Relaxed structures: amorphous Zr50Ti30Nb20 oxide

A learned potential made each cell by melting and quenching, and DFT then relaxed it at 0 K.

A cell of the glass, with its volume free (Nb6O67Ti10Zr16), relaxed in r2SCAN+rVV10:
99
Lattice="10.6416 0 0 0 10.6416 0 0 0 10.6416" pbc="T T T"
O 10.461 3.194 0.157
O 0.966 5.745 0.164
Zr 9.431 5.143 0.283
Ti 4.171 8.007 0.462
O 8.019 9.074 0.459
O 10.036 0.146 0.61
O 2.202 1.538 0.599
Zr 3.995 2.431 0.644
O 5.266 0.802 0.755
Nb 9.112 1.995 0.847
O 8.019 3.559 0.934
Nb 6.202 4.761 1.061
O 7.675 6.1 1.296
Ti 0.946 7.103 1.482
O 2.92 7.444 1.625
O 5.536 8.512 1.626
O 7.69 0.615 1.728
O 10.382 8.537 1.66
O 5.636 3.162 1.925
O 4.878 5.613 2.085
O 10.111 5.817 2.156
Ti 9.008 9.675 2.195
O 9.753 2.143 2.564
Zr 5.957 1.228 2.816
O 3.949 1.648 2.942
O 7.994 8.343 2.908
O 2.74 4.111 2.987
Ti 8.408 6.344 3.264
O 1.466 6.642 3.257
Ti 6.181 8.277 3.322
O 1.539 1.082 3.507
Zr 3.453 6.107 3.465
O 9.593 10.391 3.724
O 8.648 4.55 3.81
O 5.668 10.065 3.827
O 6.658 6.467 3.884
Nb 2.634 2.555 3.998
Ti 10.463 1.307 4.057
O 6.662 2.326 4.207
Zr 0.22 5.289 4.296
O 4.541 7.784 4.304
O 0.743 3.213 4.577
O 9.559 6.83 4.556
O 4.623 5.25 5.067
O 2.56 9.559 5.145
Ti 4.39 9.705 5.215
Zr 7.822 3.4 5.279
O 9.319 2.058 5.368
O 2.075 5.545 5.356
O 7.153 8.363 5.422
O 3.075 2.974 5.827
O 4.525 0.78 5.894
Zr 5.984 6.762 5.976
O 10.429 9.116 5.994
O 0.866 0.976 6.111
O 10.092 4.688 6.177
O 7.229 5.099 6.272
Ti 3.41 4.854 6.363
Nb 1.347 9.824 6.564
Zr 0.107 2.817 6.71
O 4.976 8.773 6.651
Zr 8.595 8.726 6.758
O 8.27 0.134 6.926
O 6.457 2.448 6.87
O 4.43 6.34 7.41
Nb 4.727 1.824 7.474
O 1.955 8.068 7.519
O 8.855 3.014 7.625
O 9.949 7.089 7.556
O 4.428 3.758 7.708
Zr 8.733 5.423 7.659
O 7.329 7.137 7.73
O 2.977 10.415 7.784
Ti 7.736 1.471 7.902
O 2.165 5.05 8.22
Zr 3.826 8.547 8.287
O 5.987 0.692 8.495
O 1.169 2.384 8.532
O 0.394 10.203 8.733
Zr 0.944 6.737 8.779
O 8.508 9.123 8.822
O 10.402 4.869 8.916
O 3.785 1.723 9.234
Zr 4.176 5.177 9.219
O 7.837 5.285 9.512
O 5.717 8.749 9.544
Zr 2.132 0.457 9.605
Ti 1.271 3.826 9.639
O 3.265 7.029 9.627
O 8.095 1.27 9.803
Zr 7.334 7.373 9.859
Nb 9.97 9.187 10.113
O 5.405 3.815 10.213
O 9.458 7.151 10.163
O 1.023 8.247 10.236
O 3.386 9.504 10.24
O 5.528 6.356 10.402
Zr 6.637 10.487 10.357
O 2.906 4.065 10.473

A cell of the glass, with its volume free (Nb6O67Ti10Zr16), relaxed in r2SCAN+rVV10:
99
Lattice="10.5534 0 0 0 10.5534 0 0 0 10.5534" pbc="T T T"
O 9.177 2.162 0.048
Ti 4.22 3.477 0.081
O 7.505 4.232 0.31
O 4.675 5.286 0.293
O 2.36 6.785 0.287
O 2.258 9.761 0.304
Ti 0.872 8.59 0.411
Zr 0.431 3.153 0.603
O 4.641 9.998 0.608
O 2.5 3.059 0.746
O 7.453 9.214 0.66
O 9.903 9.516 0.793
Nb 2.755 1.005 0.901
Zr 8.522 0.476 0.973
O 4.56 2.047 1.247
O 6.566 6.774 1.312
Zr 8.787 7.504 1.361
Nb 5.614 8.626 1.446
O 0.978 1.363 1.803
O 0.861 4.821 1.818
O 0.266 7.368 1.78
O 7.151 1.84 1.878
Ti 7.74 3.625 2.033
O 4.276 7.472 2.143
Zr 2.247 6.512 2.345
O 8.62 5.631 2.37
O 9.602 3.058 2.452
Ti 5.354 5.725 2.479
O 6.066 4.042 2.605
O 3.323 0.356 2.722
O 3.646 5.066 2.886
O 6.011 9.867 2.875
O 8.973 0.243 3.027
Zr 5.212 1.393 3.092
O 8.039 8.153 3.136
O 2.11 8.351 3.26
Zr 0.014 1.446 3.643
Zr 10.328 4.804 3.561
O 6.046 6.291 4.046
O 1.026 3.17 4.233
O 1.545 5.81 4.178
Ti 7.935 6.459 4.194
Ti 2.856 9.79 4.229
O 4.136 2.591 4.277
O 9.789 6.674 4.349
O 1.138 10.481 4.339
O 8.312 4.348 4.392
Zr 7.617 9.946 4.35
Zr 2.824 4.037 4.519
O 6.559 1.189 4.587
Zr 0.437 8.25 4.707
O 4.351 10.353 5.104
O 9.51 1.537 5.412
O 7.158 8.114 5.442
O 9.384 9.355 5.453
O 2.086 8.634 5.741
O 4.406 7.429 5.942
O 5.862 4.746 6.112
O 8.05 6.107 6.147
Zr 8.039 3.985 6.407
O 2.961 4.416 6.449
Nb 5.885 6.692 6.415
Zr 5.522 0.785 6.471
O 7.482 10.541 6.466
O 10.148 4.505 6.561
O 10.446 7.568 6.707
Ti 8.624 7.975 6.804
Nb 9.317 0.572 6.994
O 6.496 2.535 7.088
O 3.936 1.865 7.221
O 1.339 2.541 7.316
Zr 4.706 3.715 7.487
O 0.47 10.497 7.514
Nb 1.048 4.35 7.664
Zr 1.587 8.412 7.703
O 8.924 2.242 7.812
O 6.979 7.565 7.929
O 2.845 10.066 7.972
O 1.902 6.178 8.066
O 8.74 9.28 8.19
O 5.576 10.036 8.216
Ti 2.127 1.217 8.314
O 5.073 5.869 8.28
O 7.626 4.607 8.365
O 3.421 7.976 8.763
O 3.187 4.154 9.055
Ti 7.136 9.251 9.196
Zr 7.58 2.702 9.326
O 0.474 8.149 9.344
Ti 4.145 9.669 9.319
O 5.527 3.107 9.391
O 0.344 4.198 9.374
Nb 3.338 6.163 9.364
O 7.428 0.567 9.635
O 3.611 1.1 9.642
Zr 6.757 5.999 9.723
O 1.218 1.503 9.856
O 8.393 7.02 10.011
O 5.636 8.131 9.962

A cell of the glass, with its volume free (Nb6O69Ti10Zr17), relaxed in r2SCAN+rVV10:
102
Lattice="10.8057 0 0 0 10.8057 0 0 0 10.8057" pbc="T T T"
O 3.011 5.164 0.439
O 4.852 3.458 0.48
O 7.086 6.278 0.602
O 6.786 0.448 0.683
Zr 9.194 7.277 0.666
Ti 2.89 3.102 0.813
Ti 3.155 8.9 0.75
O 4.687 7.709 0.947
Zr 6.088 9.265 0.866
O 10.676 1.495 0.984
Nb 10.155 3.36 0.972
O 0.206 6.64 0.985
Zr 9.078 0.391 1.211
Zr 5.136 5.646 1.188
Nb 6.468 2.477 1.369
O 1.178 3.877 1.461
O 8.418 2.358 1.645
O 9.382 9.194 1.659
O 9.203 4.827 1.785
O 3.44 1.954 2.032
Zr 1.705 5.981 2.055
O 6.605 4.168 2.165
O 2.191 8.063 2.223
O 3.884 9.884 2.41
O 8.598 7.122 2.682
O 3.734 5.476 2.775
O 6.692 9.133 2.778
Ti 7.895 5.429 2.941
O 6.136 1.434 2.973
O 6.107 6.315 3.137
O 8.622 0.088 3.291
Ti 8.387 8.938 3.257
O 1.833 0.164 3.611
Zr 4.277 0.733 3.572
O 0.151 2.803 3.832
Ti 2.64 9.051 3.842
O 0.983 5.669 3.91
Nb 4.744 5.805 4.426
O 8.656 4.864 4.497
Ti 7.505 0.964 4.617
O 5.101 3.999 4.613
O 3.498 7.503 4.596
Nb 1.3 1.61 4.655
O 3.216 2.056 4.734
O 1.119 8.653 4.904
O 8.854 8.309 4.997
O 3.803 10.052 5.025
Zr 10.694 4.487 5.107
O 5.764 0.806 5.334
O 8.13 2.474 5.302
O 0.152 0.583 5.745
O 3.253 5.269 5.728
O 6.184 8.573 5.677
O 6.392 5.924 5.774
O 8.408 10.804 5.866
Zr 2.022 7.017 6.066
Zr 10.243 9.415 6.149
O 1.405 3.144 6.155
Zr 3.821 3.372 6.209
Zr 7.502 4.187 6.403
Nb 7.52 7.441 6.43
O 0.426 5.857 6.537
Zr 5.244 10.054 6.537
O 9.619 3.7 6.908
O 8.627 5.908 6.896
O 5.689 3.316 7.013
Zr 9.448 1.549 7.059
O 1 8.698 7.403
O 3.065 1.614 7.52
O 8.991 8.316 7.467
O 3.07 6.993 7.718
O 3.898 9.826 7.932
O 9.837 10.469 7.904
O 7.766 2.029 8.005
O 6.636 7.513 8.121
Ti 1.684 2.698 8.225
O 3.603 4.066 8.278
O 6.909 10.261 8.293
O 0.2 1.834 8.354
Zr 10.111 5.25 8.387
O 7.167 4.716 8.517
O 1.202 4.398 8.738
Ti 8.524 9.467 8.896
Zr 5.499 3.63 9.062
O 0.692 6.656 9.092
O 5.22 1.474 9.182
Zr 2.713 5.758 9.208
Zr 3.479 0.393 9.258
Nb 1.025 8.527 9.283
Ti 7.086 1.062 9.381
Ti 6.984 6.323 9.486
O 8.893 6.361 9.615
O 5.164 5.639 9.811
O 8.715 0.267 9.991
O 10.137 8.729 10.009
O 2.487 2.189 10.089
O 9.878 3.842 10.075
O 7.042 2.766 10.336
O 2.52 7.631 10.325
O 1.967 9.992 10.26
O 7.551 8.593 10.447
O 4.467 10.064 10.725

A cell of the glass, with its volume free (Nb6O67Ti10Zr16), relaxed in r2SCAN+rVV10:
99
Lattice="10.6418 0 0 0 10.6418 0 0 0 10.6418" pbc="T T T"
Zr 5.175 8.094 0.135
O 2.348 4.688 0.232
O 3.002 1.238 0.407
O 5.577 1.022 0.515
O 4.229 6.4 0.659
Zr 0.025 4.325 0.844
O 7.109 7.67 0.784
Ti 9.968 9.68 1.075
O 8.866 5.384 1.265
O 8.053 10.519 1.428
Zr 4.256 4.408 1.475
O 6.168 4.592 1.621
Zr 1.642 0.761 1.804
O 5.352 9.404 1.779
O 1.992 7.005 1.882
O 10.191 0.802 1.99
O 0.982 9.483 2.167
Ti 5.002 0.653 2.286
O 9.353 8.486 2.403
O 4.546 2.545 2.544
O 9.457 3.33 2.516
Zr 7.235 8.77 2.525
O 0.822 4.896 2.619
Zr 7.709 4.782 2.802
O 1.507 2.444 2.929
O 3.317 0.468 3.162
Zr 8.696 1.413 3.209
O 7.109 6.775 3.218
O 6.457 0.643 3.377
O 3.324 4.606 3.356
Nb 2.242 6.245 3.553
O 4.092 7.014 4.033
Zr 0.054 9.045 3.989
Zr 3.172 2.509 4.116
O 7.517 2.999 4.114
O 9.272 5.456 4.064
Nb 0.062 3.909 4.168
O 8.633 10.196 4.222
O 1.909 8.089 4.416
O 6.151 8.699 4.354
O 5.998 4.911 4.604
Ti 5.866 6.769 4.636
O 9.973 2.074 4.703
O 1.08 5.626 4.901
O 0.685 10.506 5.064
O 1.508 3.188 5.344
Zr 6.886 10.255 5.39
O 10.103 7.838 5.533
Zr 3.582 8.552 5.591
Nb 6.484 3.395 5.676
Ti 9.249 6.225 5.747
O 4.587 2.969 5.764
O 2.899 1.174 5.869
O 9.726 4.31 6.037
O 7.473 6.568 6.034
O 6.414 1.463 6.111
O 4.798 10.154 6.104
Zr 0.857 1.415 6.23
O 4.941 7.259 6.31
Nb 4.524 1.243 7.009
O 7.6 9.643 7.041
O 2.249 8.739 7.1
O 7.38 3.845 7.253
Ti 0.459 8.013 7.34
O 10.247 6.285 7.49
O 10.192 2.267 7.741
O 10.093 9.343 7.71
Nb 10.286 4.245 7.881
Zr 6.225 6.591 7.861
O 5.082 4.831 8.004
O 1.42 4.228 8.113
O 1.337 0.546 8.152
O 3.399 2.405 8.247
O 5.804 1.786 8.526
O 8.038 7.504 8.524
O 3.891 0.01 8.64
Ti 8.346 9.318 8.657
O 5.254 7.906 8.848
Zr 3.312 4.383 8.91
O 2.877 6.342 8.9
Ti 2.164 9.669 9.138
O 1.116 8.127 9.213
Zr 6.653 3.673 9.261
Ti 0.047 1.23 9.355
O 9.326 4.539 9.449
O 9.04 0.431 9.541
O 6.919 5.612 9.644
O 6.842 9.842 9.652
Ti 4.26 1.482 9.814
O 4.685 3.445 10.268
Zr 8.663 6.642 10.338
O 9.384 8.605 10.356
Ti 7.38 0.708 10.541
O 7.676 2.531 10.521
Nb 2.117 6.852 10.522
O 3.102 8.729 10.498
O 0.847 10.46 10.486
O 0.406 2.522 10.559
O 0.254 6.209 10.592

A cell of the glass, with its volume free (Nb6O67Ti10Zr16), relaxed in r2SCAN+rVV10:
99
Lattice="10.4458 0 0 0 10.4458 0 0 0 10.4458" pbc="T T T"
Ti 8.653 6.728 0.242
O 0.085 7.037 0.236
Zr 4.773 6.29 0.291
O 4.966 8.404 0.568
O 6.959 0.554 0.71
O 1.759 1.637 0.927
O 2.181 4.273 0.885
O 9.633 0.12 1.209
O 3.166 10.123 1.461
Zr 6.488 2.67 1.654
O 4.893 4.179 1.704
Zr 1.53 6.623 1.753
O 7.652 8.441 1.833
Ti 1.041 10.276 1.828
O 6.02 6.316 1.935
Zr 3.245 2.782 1.995
O 8.621 6.079 1.987
O 8.423 3.37 2.097
O 1.11 8.533 2.131
O 3.661 6.848 2.246
Nb 7.999 10.274 2.275
Nb 4.284 8.854 2.421
O 4.843 1.711 2.454
O 0.346 5.256 2.766
O 5.758 9.838 2.912
Ti 7.341 7.046 3.119
O 7.251 1.42 3.214
Ti 9.044 4.488 3.235
O 2.944 4.254 3.395
O 0.994 0.517 3.488
Zr 4.864 5.419 3.485
O 7.097 5.143 3.84
O 8.994 9.885 3.761
O 1.758 6.801 3.892
O 3.325 9.097 3.986
O 0.224 3.402 4.103
O 5.665 7.382 4.114
Zr 5.49 1.159 4.347
O 5.372 3.569 4.397
Nb 1.526 4.969 4.434
O 3.484 1.75 4.758
O 8.171 7.35 4.79
Zr 10.422 10.331 5.11
O 8.628 3.934 5.171
O 3.412 5.83 5.344
O 6.251 10.023 5.432
Zr 2.652 7.905 5.451
Nb 6.793 4.042 5.633
O 0.687 8.518 5.588
O 9.088 1.39 5.78
O 6.652 2.12 5.822
Ti 10.22 2.845 5.822
O 0.195 5.818 5.787
Zr 6.497 8.004 5.974
O 1.014 1.404 6.144
O 1.706 3.788 6.102
O 5.829 5.638 6.387
O 4.467 8.167 6.438
O 8.655 9.328 6.37
Nb 2.91 1.8 6.486
O 2.836 10.134 6.481
Zr 9.598 7.557 6.635
Zr 7.499 0.496 6.839
O 4.661 1.084 7.182
O 4.081 3.379 7.212
Zr 3.913 5.493 7.434
O 2.264 6.821 7.427
O 7.727 6.985 7.41
O 9.934 3.674 7.51
Ti 0.735 5.066 7.459
O 7.218 4.02 7.641
Ti 4.273 9.693 7.6
O 6.32 9.339 7.885
O 0.047 8.931 8.15
O 10.332 6.424 8.252
O 6.989 1.576 8.435
Ti 6.748 5.825 8.48
O 2.112 4.497 8.622
O 4.991 6.857 8.569
O 9.326 1.051 8.703
O 2.25 1.61 8.71
Zr 5.198 2.518 8.83
O 3.051 9.174 8.896
Zr 8.478 3.023 9.037
Zr 1.473 7.79 9.141
O 5.099 4.664 9.197
O 4.789 0.252 9.475
O 8.351 5.241 9.619
Ti 9.853 10.029 9.554
O 8.483 8.828 9.846
Nb 1.614 3.14 9.949
O 6.818 7.02 10.047
Zr 6.451 9.315 9.978
Ti 2.978 0.377 10.051
O 10.265 3.255 10.101
O 6.813 3.13 10.242
O 1.18 9.808 10.234
O 3.904 2.366 10.441
O 2.718 6.756 10.4
